Relaxed point defects in Ba5Bi5O13 (C2)

Each is one defect in a periodic cell, named by the atoms that it adds and removes. Nearby atoms may have rearranged, and its site needn't be the most stable one. Unless it was free, the lattice is the bulk crystal's, which may come from another functional.

One interstitial Mg atom (Ba30Bi30MgO78, charge +1, atomic moments summing to 0.9 μB), loosely relaxed in r2SCAN:
139
Lattice="-5.5863 8.9523 0.0346 -5.5863 -8.9523 0.0346 -4.9305 0 25.2666" pbc="T T T"
Bi -5.533 -8.493 0.037
Bi -5.541 -2.56 0.061
O -4.4 5.039 0.935
O -4.223 -0.952 1.066
O -9.912 2.007 1.078
O -4.462 1.992 1.051
O -4.331 -4.003 1.194
Ba -1.876 -2.502 1.159
O -9.963 -0.961 1.154
Ba -7.493 0.454 1.211
Ba -7.508 -5.5 1.276
O -1.463 0.527 1.484
O -7.086 3.479 1.451
O -7.163 -2.565 1.6
Bi -9.403 -2.709 2.596
Bi -3.816 0.369 2.605
Bi -9.39 3.317 2.635
O -5.786 0.338 3.48
O -5.756 6.368 3.542
O -5.707 -5.545 3.588
O -9.029 -4.566 3.715
Ba -11.289 0.163 3.841
Ba -5.812 3.097 3.834
Ba -5.719 -2.793 3.918
O -3.317 -1.33 3.906
O -8.809 1.443 3.893
Bi -7.765 5.932 4.891
Bi -7.712 -0.088 5.048
Bi -7.817 -5.938 5.118
O -6.532 -7.547 6.022
O -7.212 -4.113 6.061
O -6.77 1.509 6.069
O -6.845 7.45 6.098
O -3.894 -3.283 6.18
O -6.583 4.513 6.179
Ba -9.865 -3.034 6.29
Ba -4.137 -0.127 6.308
Ba -9.724 2.816 6.254
O -9.443 -0.221 6.383
O -3.918 2.707 6.437
O -6.483 -1.374 6.647
Bi -11.653 -0.137 7.583
Bi -6.077 2.809 7.612
Bi -6.123 -3.313 7.73
O -6.05 -5.591 8.447
O -8.175 2.649 8.436
O -2.454 -0.215 8.482
Ba -7.879 5.865 8.512
O -10.971 -2.123 8.65
Ba -7.841 -0.207 8.72
O -5.393 1.089 8.97
O -7.723 -2.904 9.11
Ba -8.42 -6.563 9.162
Bi -10.465 2.316 9.903
Bi -10.009 -3.595 10.01
Bi -4.393 -0.691 10.036
Mg -7.906 3.2 10.285
O -6.395 4.343 10.391
O -9.613 4.11 10.571
O -8.476 6.85 11.026
O -3.439 0.702 11.246
O -8.309 1.573 11.353
O -8.974 -5.19 11.608
Ba -6.403 -3.648 11.579
O -10.008 -2.267 11.573
O -5.954 -0.795 11.555
Ba -11.997 -0.559 11.647
O -11.737 2.346 11.6
Ba -5.624 2.184 11.909
Bi -8.036 -0.409 12.575
Bi -8.103 5.439 12.603
Bi -7.965 -6.601 13.032
O -10.013 5.398 13.664
Ba -4.455 -0.72 13.841
Ba -9.647 2.479 13.768
O -7.45 7.106 13.763
O -7.514 -4.751 13.932
Ba -9.833 -3.461 13.905
O -9.858 -0.278 13.992
O -7.081 0.881 13.968
O -6.577 3.992 14.002
O -7.081 -2.031 14.093
O -4.232 2.127 14.368
O -11.99 1.726 14.89
Bi -6.201 -3.515 15.284
Bi -6.179 2.551 15.428
Bi -11.609 -0.233 15.489
O -5.077 -1.84 16.316
Ba -7.927 -0.436 16.277
O -8.401 3.038 16.269
Ba -8.162 5.776 16.501
Ba -8.232 -6.152 16.705
O -7.969 -3.219 16.711
O -10.74 -4.963 16.772
O -13.543 -0.153 16.848
O -10.332 0.474 17.086
Bi -4.423 -0.122 17.665
Bi -10.056 2.759 17.666
Bi -10.063 -3.033 17.763
O -9.634 4.779 18.657
O -12.15 -3.107 18.879
O -6.556 -0.222 18.897
Ba -6.475 -3.044 19.008
O -9.542 -7.326 19.057
Ba -12.002 -0.157 19.131
O -12.181 2.726 19.128
Ba -6.227 3.019 19.072
O -9.196 -4.401 19.188
O -9.422 -1.615 19.315
O -8.879 2.008 19.292
O -9.149 7.666 19.271
Bi -8.304 0.142 20.226
Bi -8.411 5.928 20.233
Bi -8.353 -5.965 20.372
Ba -4.706 0.135 21.435
O -7.235 -4.33 21.462
Ba -10.345 -2.776 21.548
O -12.847 -1.538 21.545
Ba -10.426 3.227 21.477
O -10.387 -5.556 21.696
O -10.342 0.404 21.711
O -7.066 1.346 21.675
O -10.258 6.254 21.684
Bi -6.667 -2.614 22.692
Bi -12.265 0.346 22.701
Bi -6.669 3.28 22.724
O -8.796 -2.512 23.757
O -14.549 0.562 23.835
O -8.986 3.5 23.764
Ba -8.572 -5.471 24.109
O -11.619 -4.017 24.149
Ba -14.104 -2.516 24.081
Ba -8.546 0.446 24.075
O -11.676 2.098 24.062
O -5.98 -0.968 24.159
O -11.693 -0.9 24.252
O -6.071 2.058 24.339
O -11.692 5.028 24.263
Bi -10.499 3.436 25.246
